Relaxed point defects in Zn2GeO4 (R-3)

Each is one defect in a periodic cell, named by the atoms that it adds and removes. Nearby atoms may have rearranged, and its site needn't be the most stable one. Unless it was free, the lattice is the bulk crystal's, which may come from another functional.

One O vacancy (Ge12O47Zn24), loosely relaxed in r2SCAN:
83
Lattice="7.1244 -4.1133 6.3438 -7.1244 -4.1133 6.3438 0 -8.2265 -6.3438" pbc="T T T"
O 2.307 -9.476 -3.97
O -0.073 -5.547 -3.963
Zn 2.881 -8.507 -2.387
Zn -1.182 -5.623 -2.377
Zn -1.7 -10.556 -2.349
Zn 1.222 -10.91 -0.795
Zn -2.861 -7.864 -0.765
Zn 1.609 -5.853 -0.775
O -2.112 -9.694 -0.651
O 2.387 -9.325 -0.685
O -0.322 -5.525 -0.635
Zn -4.269 -12.607 0.805
O -2.361 -12.237 0.766
O 0.098 -10.894 0.79
Ge -1.657 -10.615 0.797
Zn 5.929 -9.735 0.807
Ge 2.913 -8.469 0.775
O 4.668 -8.255 0.781
O -2.431 -6.783 0.787
O 2.215 -6.839 0.783
Ge -1.409 -5.271 0.793
Zn -1.776 -2.646 0.809
O 4.811 -11.345 0.901
O -5.007 -10.792 0.917
O 0.209 -2.577 0.914
O 2.38 -9.301 2.24
O -0.366 -5.547 2.236
Ge 4.238 -12.178 2.349
O -2.069 -9.712 2.261
Zn -2.826 -7.889 2.331
Zn 1.55 -5.878 2.327
O -2.293 -1.521 2.327
O 2.478 -12.343 2.369
Zn 1.216 -10.873 2.373
Ge -5.439 -9.91 2.388
O -4.738 -8.289 2.395
O 2.264 -4.064 2.381
Ge 1.209 -2.647 2.375
O -0.233 -13.871 2.499
O 4.969 -5.64 2.523
O -4.678 -5.183 2.48
O 4.821 -11.351 3.809
O -2.301 -12.402 3.917
O -5.023 -10.811 3.86
Zn 2.842 -8.489 3.93
O -2.445 -4.131 3.946
O 0.242 -2.593 3.859
Ge -1.239 -13.818 3.962
Zn -1.662 -10.559 3.973
O 4.76 -8.178 3.976
O 2.051 -6.707 4.031
Ge 5.447 -6.551 3.965
Zn -1.179 -5.617 3.99
Ge -4.196 -4.353 3.977
O 0.296 -10.756 4.085
O -2.38 -7.163 4.088
O -0.269 -13.86 5.437
O -4.754 -5.173 5.436
Ge 1.701 -5.856 5.538
O 4.984 -5.772 5.49
Zn 4.32 -3.914 5.546
Zn 1.679 -14.082 5.551
O 2.327 -12.255 5.558
Ge 1.269 -10.842 5.559
O -2.251 -9.62 5.557
O 2.387 -9.452 5.553
O -4.689 -8.196 5.571
Ge -2.937 -7.981 5.552
Zn -5.955 -6.727 5.559
O -0.06 -5.62 5.577
O 2.397 -4.233 5.554
O 0.262 -10.779 7.016
O -2.396 -7.139 7.021
O 2.229 -6.756 6.987
Zn -1.699 -10.573 7.148
Zn 3.049 -8.553 7.131
Zn -1.199 -5.573 7.144
Zn 1.212 -10.851 8.721
Zn -2.935 -7.94 8.724
Zn 1.715 -5.908 8.694
O 0.089 -10.829 10.298
O -2.304 -7.016 10.314
O 2.234 -6.834 10.316

One O vacancy (Ge12O47Zn24, charge +1, atomic moments summing to 0.7 μB), relaxed in r2SCAN:
83
Lattice="7.1244 -4.1133 6.3438 -7.1244 -4.1133 6.3438 0 -8.2265 -6.3438" pbc="T T T"
O 2.28 -9.484 -3.983
O -0.061 -5.53 -3.962
O -2.279 -9.623 -3.934
Zn 2.885 -8.559 -2.386
Zn -1.151 -5.591 -2.372
Zn -1.721 -10.581 -2.34
Zn 1.168 -10.878 -0.803
Zn -2.894 -7.863 -0.778
Zn 1.742 -5.892 -0.802
O -2.133 -9.685 -0.668
O 2.425 -9.368 -0.672
O -0.215 -5.676 -0.667
O -2.364 -12.228 0.711
Zn -4.259 -12.624 0.801
O 0.072 -10.856 0.781
Ge -1.682 -10.598 0.785
Zn 5.952 -9.737 0.801
Ge 2.936 -8.5 0.787
O 4.687 -8.273 0.813
O 2.26 -6.864 0.785
O -2.435 -6.808 0.789
Ge -1.23 -5.473 0.789
Zn -1.525 -2.039 0.813
O 4.83 -11.344 0.905
O -5.045 -10.835 0.902
O 0.253 -2.688 0.905
O -2.1 -9.709 2.25
O 2.414 -9.316 2.264
O -0.263 -5.693 2.268
O 2.454 -12.286 2.373
Ge 4.198 -12.069 2.387
Zn 1.173 -10.83 2.361
Ge -5.433 -9.952 2.379
O -4.735 -8.331 2.393
Zn -2.845 -7.89 2.351
Zn 1.683 -5.908 2.356
O 2.327 -4.078 2.396
Ge 1.245 -2.693 2.391
O -0.225 -13.841 2.491
O 4.945 -5.676 2.527
O -4.777 -5.247 2.512
O 4.744 -11.227 3.838
O -4.985 -10.855 3.834
O -2.453 -4.15 3.808
O 0.224 -2.635 3.834
Ge -1.229 -13.784 3.95
O -2.318 -12.395 3.894
Zn -1.702 -10.554 3.958
Zn 2.884 -8.51 3.955
Ge 5.437 -6.53 3.994
Zn -1.176 -5.617 3.981
Ge -4.2 -4.375 3.952
O 0.24 -10.848 4.062
O 4.782 -8.163 4.131
O -2.378 -7.157 4.087
O 2.128 -6.706 4.074
O -0.264 -13.824 5.428
O -4.72 -5.19 5.427
Zn 1.671 -14.128 5.537
Ge 1.211 -10.92 5.527
O 2.289 -9.492 5.517
Zn -5.902 -6.749 5.532
Ge 1.692 -5.819 5.534
O 4.98 -5.636 5.456
Zn 4.236 -3.786 5.522
O 2.308 -12.296 5.558
O -2.248 -9.626 5.557
O -4.655 -8.208 5.582
Ge -2.904 -7.976 5.558
O -0.067 -5.615 5.561
O 2.355 -4.191 5.569
O 0.253 -10.779 7.015
O -2.354 -7.136 7.019
O 2.191 -6.698 7.011
Zn -1.71 -10.587 7.146
Zn -1.186 -5.548 7.143
Zn 2.419 -8.578 7.15
Zn 1.155 -10.972 8.736
Zn -2.862 -7.942 8.716
Zn 1.72 -5.843 8.732
O 0.073 -10.842 10.328
O -2.291 -6.981 10.294
O 2.247 -6.85 10.298

One O vacancy (Ge12O47Zn24, charge +2), loosely relaxed in HSE06:
83
Lattice="7.1244 -4.1133 6.3438 -7.1244 -4.1133 6.3438 0 -8.2265 -6.3438" pbc="T T T"
O -2.292 -9.649 -3.971
O 2.307 -9.49 -3.94
O -2.259 -7.201 -2.495
Zn -1.712 -10.578 -2.383
Zn 2.918 -8.617 -2.337
Zn -1.45 -5.531 -2.098
Zn 1.757 -5.871 -0.868
Zn -2.896 -7.935 -0.757
Zn 1.131 -10.884 -0.73
O -2.271 -9.79 -0.675
O -0.2 -5.622 -0.679
O 2.386 -9.349 -0.619
Zn 5.68 -9.678 0.492
O -2.391 -12.334 0.735
Ge -1.784 -10.701 0.738
O -2.277 -4.204 0.679
Zn -4.308 -12.722 0.776
Ge 2.842 -8.44 0.819
O 4.601 -8.202 0.839
O -2.24 -6.978 0.8
O 2.187 -6.812 0.777
Ge -1.167 -5.562 0.808
Zn -1.67 -2.354 0.801
O 4.886 -11.337 0.933
O -4.997 -10.846 0.921
O -0.036 -10.721 0.861
O 0.268 -2.607 0.939
O -2.557 -9.954 2.224
Ge -4.424 -9.985 2.33
O 2.332 -9.27 2.275
O -0.238 -5.57 2.284
O 2.503 -12.268 2.415
Ge 4.249 -12.102 2.389
Zn 1.182 -10.853 2.369
O -4.8 -8.293 2.355
Zn -3.208 -7.2 2.43
Zn 1.702 -5.855 2.384
O 2.312 -4.03 2.441
Ge 1.219 -2.657 2.421
O -0.178 -13.79 2.471
O 5.007 -5.59 2.503
O -4.569 -5.42 2.502
O -4.826 -10.837 3.801
O 4.696 -8.121 3.821
Ge -1.175 -13.799 3.908
Ge 5.404 -6.504 3.947
O -2.469 -4.148 3.914
O 0.228 -2.605 3.882
O -2.275 -12.427 3.965
Zn -1.679 -10.578 3.984
Zn 2.75 -8.471 3.987
Zn -1.12 -5.549 4.016
Ge -4.197 -4.417 3.957
O 0.25 -10.792 4.074
O -2.325 -7.112 4.111
O 2.134 -6.64 4.111
O -0.227 -13.819 5.407
O 4.978 -5.676 5.429
O -4.765 -5.232 5.4
Zn 1.713 -14.149 5.536
O 2.302 -12.293 5.544
Ge 1.22 -10.906 5.542
O -2.246 -9.586 5.521
O -4.646 -8.187 5.495
Ge -2.909 -7.948 5.545
Zn 4.276 -3.851 5.534
O 2.318 -9.515 5.554
Zn -5.973 -6.775 5.555
Ge 1.717 -5.799 5.596
O -0.026 -5.528 5.585
O 2.374 -4.168 5.677
O 0.199 -10.887 6.985
O -2.372 -7.151 7.017
O 2.157 -6.742 7.024
Zn -1.741 -10.516 7.125
Zn 2.91 -8.542 7.123
Zn -1.161 -5.624 7.134
Zn 1.046 -10.896 8.708
Zn -2.895 -7.889 8.739
Zn 1.781 -5.856 8.72
O 0.022 -10.943 10.314
O -2.24 -6.981 10.323
O 2.151 -6.949 10.274

One O vacancy (Ge12O47Zn24, charge +1, atomic moments summing to 0.5 μB), loosely relaxed in HSE06:
83
Lattice="7.1244 -4.1133 6.3438 -7.1244 -4.1133 6.3438 0 -8.2265 -6.3438" pbc="T T T"
O -2.301 -9.632 -3.964
O 2.289 -9.501 -3.938
Zn -1.156 -5.554 -2.546
Zn -1.733 -10.563 -2.377
Zn 2.909 -8.623 -2.336
Zn 1.731 -5.877 -0.859
Zn -2.906 -7.892 -0.796
O -0.219 -5.597 -0.784
Zn 1.111 -10.891 -0.727
O -2.262 -9.762 -0.667
O 2.337 -9.346 -0.631
O -2.378 -12.326 0.737
Ge -1.792 -10.685 0.745
Ge -1.183 -5.54 0.7
O -2.292 -4.177 0.731
Zn -4.29 -12.726 0.788
Ge 2.892 -8.472 0.798
O 4.638 -8.252 0.769
O -2.257 -6.956 0.766
O 2.226 -6.834 0.76
Zn -1.68 -2.332 0.804
O 4.798 -11.289 0.942
O -4.963 -10.843 0.911
O -0.042 -10.717 0.871
Zn 5.944 -9.693 0.943
O 0.26 -2.608 0.936
O -2.563 -9.948 2.233
O -0.26 -5.594 2.204
Ge -4.44 -9.973 2.333
O 2.356 -9.263 2.273
O 2.461 -12.285 2.418
Ge 4.211 -12.089 2.392
Zn 1.185 -10.829 2.378
O -4.778 -8.274 2.355
Zn -3.18 -7.189 2.413
Zn 1.677 -5.9 2.365
O 2.29 -4.058 2.433
Ge 1.209 -2.676 2.418
O 4.98 -5.611 2.511
O -4.568 -5.412 2.511
O -0.226 -13.833 2.561
O 4.808 -11.267 3.836
O -4.824 -10.835 3.801
O 4.762 -8.135 3.922
O -2.466 -4.143 3.938
O 0.211 -2.627 3.876
Ge -1.217 -13.81 4.024
O -2.293 -12.418 3.96
Zn -1.695 -10.581 4
Zn 2.849 -8.497 3.991
Ge 5.403 -6.498 3.972
Zn -1.111 -5.543 3.968
Ge -4.196 -4.415 3.966
O 0.238 -10.788 4.077
O -2.325 -7.108 4.111
O 2.12 -6.673 4.104
O 4.966 -5.644 5.442
O -4.752 -5.235 5.413
Zn 1.658 -14.133 5.544
O -0.283 -13.856 5.522
O 2.281 -12.283 5.548
Ge 1.209 -10.886 5.547
O -2.225 -9.57 5.537
O -4.643 -8.193 5.498
O 2.297 -9.493 5.558
Ge -2.906 -7.941 5.552
Zn -5.966 -6.776 5.559
Ge 1.691 -5.825 5.584
O -0.06 -5.573 5.583
Zn 4.247 -3.814 5.573
O 2.335 -4.188 5.661
O 0.196 -10.838 6.991
O -2.395 -7.137 7.032
O 2.113 -6.743 7.037
Zn -1.767 -10.557 7.135
Zn 2.903 -8.534 7.126
Zn -1.153 -5.624 7.184
Zn 1.038 -10.912 8.71
Zn 1.728 -5.863 8.742
Zn -2.908 -7.905 8.754
O 0.04 -10.835 10.323
O -2.308 -6.974 10.341
O 2.155 -6.945 10.294

One O vacancy (Ge12O47Zn24), relaxed in HSE06:
83
Lattice="7.1244 -4.1133 6.3438 -7.1244 -4.1133 6.3438 0 -8.2265 -6.3438" pbc="T T T"
O -2.231 -9.64 -3.968
O 2.36 -9.494 -3.962
O 1.945 -6.734 -2.54
Zn -1.055 -5.586 -2.512
Zn -1.681 -10.602 -2.375
Zn 2.848 -8.47 -2.388
Zn 1.215 -10.872 -0.79
Zn -2.854 -7.903 -0.826
Zn 1.697 -5.897 -0.801
O -2.119 -9.732 -0.677
O 2.437 -9.323 -0.657
O -0.274 -5.686 -0.698
Zn -4.318 -12.532 0.83
O -2.39 -12.208 0.781
O 0.088 -10.864 0.788
Ge -1.662 -10.606 0.786
Ge 2.973 -8.486 0.799
O 4.727 -8.288 0.848
O -2.378 -6.997 0.814
O 2.311 -6.845 0.786
Ge -1.264 -5.623 0.768
O -2.296 -4.199 0.758
Zn -1.646 -2.373 0.799
O 4.846 -11.308 0.925
Zn 6.018 -9.74 0.914
O 0.296 -2.589 0.922
O -5.268 -10.827 0.963
O -2.08 -9.729 2.249
O -0.273 -5.681 2.227
O 2.416 -9.283 2.264
O 2.501 -12.297 2.382
Ge 4.246 -12.112 2.376
Zn 1.214 -10.831 2.364
Ge -5.858 -9.935 2.406
O -4.945 -8.389 2.383
Zn -3.034 -8.018 2.359
Zn 1.678 -5.9 2.363
O 2.319 -4.063 2.413
Ge 1.268 -2.654 2.387
O -0.261 -13.79 2.533
O 5.018 -5.622 2.509
O -4.751 -5.174 2.518
O 4.844 -11.249 3.798
O 0.274 -2.591 3.842
O 4.846 -8.169 3.9
Zn -1.212 -5.669 3.941
O -2.456 -4.161 3.944
Ge -1.256 -13.764 3.998
O -2.33 -12.371 3.982
Zn -1.652 -10.548 3.957
Zn 2.924 -8.501 3.977
Ge 5.471 -6.519 3.958
Ge -4.204 -4.346 3.979
O 0.291 -10.802 4.075
O -2.449 -7.194 4.054
O 2.131 -6.698 4.092
O 5.007 -5.678 5.431
O -0.29 -13.808 5.475
O 2.331 -12.264 5.523
Ge 1.261 -10.867 5.54
O -2.236 -9.612 5.546
O 2.338 -9.466 5.548
O -0.088 -5.603 5.531
O -4.739 -5.145 5.451
Zn 4.285 -3.845 5.546
Zn 1.663 -14.091 5.574
O -4.661 -8.214 5.599
Ge -2.919 -7.981 5.557
Zn -5.901 -6.721 5.553
Ge 1.669 -5.829 5.556
O 2.374 -4.215 5.59
O 0.259 -10.82 6.992
O -2.35 -7.139 7.001
O 2.101 -6.708 7.024
Zn -1.698 -10.573 7.131
Zn 2.89 -8.512 7.144
Zn -1.197 -5.535 7.138
Zn 1.186 -10.832 8.716
Zn -2.87 -7.908 8.723
Zn 1.693 -5.856 8.741
O 0.099 -10.85 10.32
O -2.283 -6.977 10.322
O 2.25 -6.821 10.332

Cr in place of one Zn atom (CrGe12O48Zn23, charge +4), loosely relaxed in r2SCAN:
84
Lattice="7.1244 -4.1133 6.3438 -7.1244 -4.1133 6.3438 0 -8.2265 -6.3438" pbc="T T T"
O -2.204 -9.544 -4.018
O 2.335 -9.536 -3.938
Zn -1.736 -10.548 -2.398
Zn 2.803 -8.593 -2.355
Zn -1.172 -5.477 -2.322
Zn -4.886 -10.047 -0.777
Zn -2.889 -7.808 -0.781
Zn 1.798 -5.819 -0.811
Zn 1.073 -10.956 -0.75
O -2.468 -9.798 -0.683
O -0.153 -5.615 -0.712
O 2.358 -9.401 -0.639
Ge -1.826 -10.653 0.745
O -2.299 -4.19 0.667
Zn -4.28 -12.778 0.784
O -2.382 -12.31 0.837
O -0.065 -10.609 0.831
Cr 5.764 -9.729 0.767
Ge 2.74 -8.513 0.81
O 4.684 -8.438 0.772
O -2.174 -6.994 0.776
O 2.375 -6.809 0.799
Ge -1.153 -5.528 0.761
Zn -1.66 -2.372 0.783
O 4.802 -11.137 0.898
O -4.976 -10.89 0.934
O 0.271 -2.644 0.921
O 6.705 -9.639 2.05
O -2.582 -9.885 2.248
O 2.457 -12.269 2.319
O 2.392 -9.341 2.299
O -4.718 -8.266 2.316
O -0.221 -5.574 2.254
Zn 1.11 -10.863 2.369
Ge -4.483 -9.99 2.356
Zn -2.945 -7.499 2.422
Zn 1.701 -5.884 2.403
Ge 1.211 -2.688 2.414
Ge 4.182 -12.079 2.455
O 4.985 -5.622 2.489
O -4.645 -5.364 2.487
O 2.316 -4.064 2.506
O -0.2 -13.689 2.579
O 4.813 -11.192 3.826
O -4.89 -10.825 3.839
O 4.717 -8.144 3.82
Ge -1.307 -13.752 3.926
Ge 5.433 -6.529 3.943
Ge -4.203 -4.427 3.934
O -2.468 -4.112 3.906
O 0.196 -2.588 3.871
Zn -1.717 -10.542 3.974
Zn 2.813 -8.496 4.037
Zn -1.112 -5.499 3.991
O -2.369 -12.382 4.105
O 0.193 -10.851 4.066
O -2.23 -7.126 4.123
O 2.11 -6.684 4.125
O 2.315 -12.274 5.435
O 5.043 -5.645 5.421
O -4.74 -5.236 5.403
Zn 4.207 -3.917 5.408
Ge 1.193 -10.911 5.53
O -2.261 -9.601 5.547
O -4.614 -8.153 5.527
Zn -5.963 -6.755 5.536
O 2.273 -9.514 5.574
Ge -2.871 -7.923 5.56
Ge 1.687 -5.823 5.604
O -0.041 -5.412 5.597
O -0.499 -13.868 5.667
O 2.368 -4.18 5.71
O 0.185 -11.009 6.989
O -2.312 -7.13 7.038
O 2.106 -6.757 7.048
Zn -1.655 -10.433 7.134
Zn 2.897 -8.559 7.146
Zn -1.144 -5.581 7.16
Zn 1.122 -10.914 8.708
Zn -2.912 -7.918 8.693
Zn 1.73 -5.883 8.731
O 0.047 -11.01 10.294
O -2.236 -7.008 10.3
O 2.161 -6.922 10.289

Cr in place of one Zn atom (CrGe12O48Zn23, charge +2, atomic moments summing to 1.8 μB), loosely relaxed in r2SCAN:
84
Lattice="7.1244 -4.1133 6.3438 -7.1244 -4.1133 6.3438 0 -8.2265 -6.3438" pbc="T T T"
O -0.157 -5.606 -4.079
O -2.146 -9.522 -3.995
O 2.357 -9.489 -3.957
O 2.003 -6.727 -2.506
Zn -1.69 -10.557 -2.394
Zn 2.845 -8.512 -2.377
Zn -1.18 -5.499 -2.312
Zn 1.157 -10.908 -0.798
Zn -2.863 -7.913 -0.798
Zn 1.733 -5.842 -0.77
O -2.205 -9.757 -0.686
O 2.416 -9.348 -0.653
O -0.216 -5.642 -0.654
O -2.313 -4.163 0.721
Zn -4.243 -12.662 0.788
O -2.352 -12.252 0.809
O 0.066 -10.769 0.79
Ge -1.702 -10.612 0.786
Cr 5.929 -9.644 0.804
Ge 2.864 -8.509 0.819
O 4.727 -8.356 0.837
O -2.345 -6.96 0.79
O 2.402 -6.812 0.799
Ge -1.242 -5.567 0.799
Zn -1.64 -2.35 0.805
O 4.891 -11.137 0.902
O -5.096 -10.869 0.897
O 0.293 -2.612 0.904
O 2.529 -12.258 2.273
O -2.198 -9.764 2.258
O 2.39 -9.3 2.303
O -0.259 -5.644 2.261
Ge 4.262 -12.03 2.397
Zn 1.174 -10.864 2.365
Ge -5.424 -9.951 2.353
O -4.794 -8.322 2.368
Zn -2.868 -7.922 2.379
Zn 1.676 -5.882 2.373
O 2.332 -4.063 2.416
Ge 1.258 -2.661 2.379
O 5.039 -5.604 2.509
O -4.789 -5.208 2.485
O -0.205 -13.704 2.56
O 4.769 -11.176 3.846
O 0.248 -2.597 3.835
O 4.725 -8.124 3.903
Ge -4.225 -4.364 3.94
O -2.48 -4.108 3.876
Ge -1.27 -13.741 3.958
Zn -1.674 -10.528 3.951
Zn 2.818 -8.495 4.039
Ge 5.455 -6.513 3.974
Zn -1.184 -5.563 3.981
O -2.344 -12.362 4.093
O 0.242 -10.91 4.063
O -2.348 -7.143 4.076
O 2.111 -6.68 4.089
O 5.078 -5.607 5.443
O -4.752 -5.174 5.415
Zn 1.766 -14.127 5.542
O 2.324 -12.3 5.483
Ge 1.207 -10.933 5.542
Zn -5.921 -6.741 5.534
Zn 4.285 -3.832 5.504
O -0.356 -13.862 5.567
O -2.194 -9.592 5.558
O 2.201 -9.471 5.591
O -4.624 -8.188 5.566
Ge -2.877 -7.945 5.555
Ge 1.694 -5.794 5.557
O -0.054 -5.475 5.554
O 2.407 -4.17 5.597
O 0.185 -11.096 7.002
O -2.322 -7.11 7.018
O 2.127 -6.7 7.016
Zn 2.885 -8.517 7.14
Zn -1.692 -10.506 7.15
Zn -1.141 -5.546 7.151
Zn 1.161 -10.865 8.711
Zn -2.88 -7.909 8.703
Zn 1.745 -5.827 8.706
O 0.069 -10.998 10.306
O -2.254 -6.974 10.297
O 2.175 -6.846 10.286

Cr in place of one Zn atom (CrGe12O48Zn23, atomic moments summing to 3.4 μB), loosely relaxed in r2SCAN:
84
Lattice="7.1244 -4.1133 6.3438 -7.1244 -4.1133 6.3438 0 -8.2265 -6.3438" pbc="T T T"
O 2.308 -9.492 -3.972
O 0.029 -5.806 -4.026
O -2.183 -9.51 -3.931
Zn -1.764 -10.603 -2.391
Zn 2.92 -8.583 -2.377
Zn -2.808 -7.812 -0.868
Zn 1.159 -10.881 -0.819
Zn 1.681 -5.91 -0.808
O -2.138 -9.691 -0.694
O 2.423 -9.369 -0.657
O -0.233 -5.524 -0.654
O -2.375 -12.258 0.743
Zn -4.27 -12.693 0.755
O 0.053 -10.883 0.767
Ge -1.709 -10.619 0.759
Zn 5.995 -9.71 0.775
Ge 2.921 -8.507 0.812
O -2.332 -6.911 0.777
O 2.264 -6.857 0.781
Ge -1.227 -5.51 0.799
Zn -1.677 -2.283 0.836
O 4.737 -11.215 0.877
O -4.871 -10.831 0.868
O 4.673 -8.275 0.918
O -2.32 -4.116 0.905
O 0.26 -2.629 0.888
O -2.101 -9.751 2.249
O 2.294 -9.29 2.268
Zn -2.837 -7.929 2.338
Zn 1.666 -5.891 2.346
O -0.268 -5.635 2.285
O 2.509 -12.271 2.434
Ge 4.254 -11.982 2.39
Zn 1.153 -10.892 2.353
Ge -5.332 -10.012 2.363
O -4.733 -8.348 2.392
O 2.314 -4.062 2.394
Ge 1.22 -2.674 2.368
O -0.186 -13.799 2.492
O 5.004 -5.608 2.538
O -4.849 -5.247 2.507
O 4.795 -11.027 3.788
Cr 5.972 -9.332 3.768
O 0.205 -2.634 3.823
O -4.872 -10.853 3.854
O 7.028 -7.198 3.911
Ge -1.181 -13.779 3.958
O -2.283 -12.4 3.985
Zn -1.678 -10.557 3.969
Zn 2.687 -8.531 3.994
Ge 5.344 -6.506 4.019
Zn -1.193 -5.609 3.981
Ge -4.265 -4.407 3.958
O -2.512 -4.177 3.981
O 0.258 -10.868 4.083
O -2.374 -7.175 4.073
O 2.091 -6.665 4.072
O 4.543 -8.06 4.262
O -0.197 -13.839 5.424
O -4.873 -5.233 5.401
Zn 1.764 -14.093 5.542
O 2.381 -12.257 5.541
Ge -2.911 -7.978 5.55
Zn -6.004 -6.856 5.491
O 5.189 -5.512 5.46
Zn 4.25 -3.778 5.527
Ge 1.215 -10.931 5.569
O -2.198 -9.605 5.573
O 2.184 -9.447 5.608
O -4.656 -8.233 5.55
Ge 1.675 -5.812 5.556
O -0.081 -5.582 5.561
O 2.365 -4.186 5.567
O 0.202 -10.987 7.025
O -2.384 -7.108 7.005
O 2.178 -6.695 7.01
Zn -1.726 -10.585 7.164
Zn 2.89 -8.544 7.159
Zn -1.167 -5.553 7.154
Zn 1.155 -10.973 8.731
Zn -2.894 -7.891 8.714
Zn 1.776 -5.839 8.717
O -2.277 -6.953 10.287
O 2.24 -6.858 10.294

Cr in place of one Zn atom (CrGe12O48Zn23, charge +1, atomic moments summing to 2.7 μB), loosely relaxed in r2SCAN:
84
Lattice="7.1244 -4.1133 6.3438 -7.1244 -4.1133 6.3438 0 -8.2265 -6.3438" pbc="T T T"
O 2.316 -9.493 -3.982
O -0.036 -5.726 -3.961
O -2.128 -9.478 -3.899
Zn -1.724 -10.61 -2.369
Zn 2.922 -8.578 -2.389
Cr -1.087 -5.228 -2.445
Zn -2.809 -7.829 -0.859
Zn 1.18 -10.86 -0.809
Zn 1.691 -5.907 -0.817
O -2.113 -9.681 -0.689
O 2.441 -9.345 -0.656
O -0.317 -5.547 -0.728
O -2.375 -12.248 0.714
Zn 5.989 -9.687 0.746
Zn -4.271 -12.678 0.756
O 0.072 -10.877 0.779
Ge -1.689 -10.617 0.765
Ge 2.922 -8.488 0.816
O -2.345 -6.918 0.783
O 2.224 -6.853 0.771
Ge -1.286 -5.501 0.799
O 4.781 -11.212 0.882
O -4.971 -10.838 0.868
O -2.35 -4.096 0.858
O 0.259 -2.655 0.891
Zn -1.669 -2.269 0.863
O 4.676 -8.257 0.972
O -2.12 -9.758 2.249
O -0.269 -5.62 2.234
O 2.315 -9.273 2.276
Zn -2.848 -7.943 2.348
Ge 4.309 -11.954 2.406
Zn 1.178 -10.875 2.361
Ge -5.371 -10.002 2.359
O -4.754 -8.352 2.401
Zn 1.669 -5.883 2.351
O 2.334 -4.066 2.385
Ge 1.239 -2.679 2.366
O -0.181 -13.775 2.478
O 2.566 -12.236 2.49
O 5.035 -5.627 2.545
O -4.87 -5.23 2.51
O 4.89 -10.978 3.818
O -4.97 -10.874 3.843
O 0.235 -2.646 3.828
Ge -1.178 -13.77 3.943
O 7.02 -7.294 3.932
O -2.507 -4.17 3.937
O -2.287 -12.394 3.977
Zn -1.669 -10.554 3.967
Zn 2.685 -8.526 4.004
Ge 5.36 -6.52 4.022
Zn -1.195 -5.605 3.962
Ge -4.263 -4.385 3.952
O 0.267 -10.845 4.082
O -2.38 -7.169 4.071
O 2.16 -6.648 4.072
O 4.6 -8.132 4.222
O -0.196 -13.803 5.416
O -4.877 -5.207 5.396
Zn 1.755 -14.079 5.521
O 2.39 -12.248 5.546
O -4.67 -8.233 5.542
Ge -2.918 -7.977 5.547
Zn -5.987 -6.822 5.502
Ge 1.692 -5.789 5.547
O -0.067 -5.58 5.531
O 5.198 -5.54 5.461
Zn 4.279 -3.781 5.529
Ge 1.223 -10.921 5.566
O -2.229 -9.615 5.566
O 2.205 -9.446 5.61
O 2.388 -4.168 5.577
O 0.217 -10.977 7.03
O -2.374 -7.116 7
O 2.184 -6.661 7.011
Zn -1.703 -10.573 7.146
Zn -1.164 -5.549 7.132
Zn 2.843 -8.514 7.166
Zn 1.156 -10.96 8.743
Zn -2.871 -7.901 8.715
Zn 1.785 -5.796 8.712
O -2.245 -6.966 10.286
O 2.255 -6.833 10.281

Cr in place of one Zn atom (CrGe12O48Zn23, charge +3, atomic moments summing to 0.9 μB), loosely relaxed in r2SCAN:
84
Lattice="7.1244 -4.1133 6.3438 -7.1244 -4.1133 6.3438 0 -8.2265 -6.3438" pbc="T T T"
O -2.216 -9.535 -4.003
O 2.335 -9.53 -3.936
Zn -1.726 -10.537 -2.406
Zn 2.851 -8.605 -2.346
Zn -1.194 -5.509 -2.308
Zn -2.915 -7.875 -0.764
Zn 1.807 -5.865 -0.826
Zn 1.081 -10.94 -0.749
O -2.364 -9.782 -0.694
O -0.148 -5.636 -0.702
O 2.365 -9.4 -0.638
Ge -1.814 -10.677 0.73
O -2.274 -4.171 0.711
Zn -4.271 -12.764 0.785
O -2.368 -12.341 0.769
O -0.052 -10.661 0.84
Cr 5.904 -9.709 0.785
Ge 2.849 -8.538 0.808
O 4.715 -8.417 0.767
O -2.26 -6.945 0.779
O 2.435 -6.827 0.781
Ge -1.156 -5.54 0.762
Zn -1.659 -2.337 0.797
O 4.832 -11.141 0.913
O -4.975 -10.882 0.923
O 0.273 -2.624 0.92
O 6.746 -9.655 2.149
O -2.585 -9.942 2.226
O -0.207 -5.612 2.246
O 2.478 -12.26 2.328
Ge -4.453 -9.976 2.338
O 2.391 -9.323 2.298
O -4.77 -8.262 2.322
Ge 4.212 -12.038 2.421
Zn 1.141 -10.854 2.36
Zn -3.181 -7.173 2.433
Zn 1.728 -5.907 2.371
Ge 1.221 -2.689 2.409
O 4.962 -5.639 2.493
O -4.587 -5.423 2.498
O 2.316 -4.072 2.463
O -0.185 -13.724 2.566
O -4.849 -10.832 3.819
Ge -1.268 -13.769 3.94
O 4.782 -11.205 3.859
Zn -1.712 -10.533 3.95
O 4.719 -8.141 3.903
O -2.465 -4.111 3.889
O 0.205 -2.617 3.864
Zn 2.811 -8.513 4.03
Ge 5.398 -6.51 3.973
Zn -1.1 -5.508 3.983
Ge -4.198 -4.421 3.953
O -2.331 -12.389 4.082
O 0.203 -10.838 4.054
O -2.293 -7.086 4.11
O 2.145 -6.681 4.109
O 4.999 -5.618 5.442
O -4.754 -5.236 5.407
O 2.274 -12.296 5.474
Ge 1.176 -10.908 5.533
O -2.231 -9.588 5.532
O -4.622 -8.179 5.515
Ge -2.877 -7.927 5.548
Zn -5.961 -6.779 5.539
Zn 4.219 -3.842 5.484
Zn 1.889 -14.161 5.562
O -0.384 -13.87 5.597
O 2.249 -9.504 5.588
Ge 1.713 -5.827 5.591
O -0.032 -5.5 5.585
O 2.362 -4.177 5.687
O 0.143 -11 6.978
O -2.331 -7.14 7.036
O 2.141 -6.749 7.047
Zn -1.765 -10.526 7.127
Zn 2.924 -8.545 7.134
Zn -1.127 -5.614 7.163
Zn 1.033 -10.925 8.698
Zn -2.903 -7.923 8.71
Zn 1.764 -5.854 8.731
O 0.028 -10.926 10.312
O -2.242 -7.003 10.308
O 2.122 -6.942 10.288
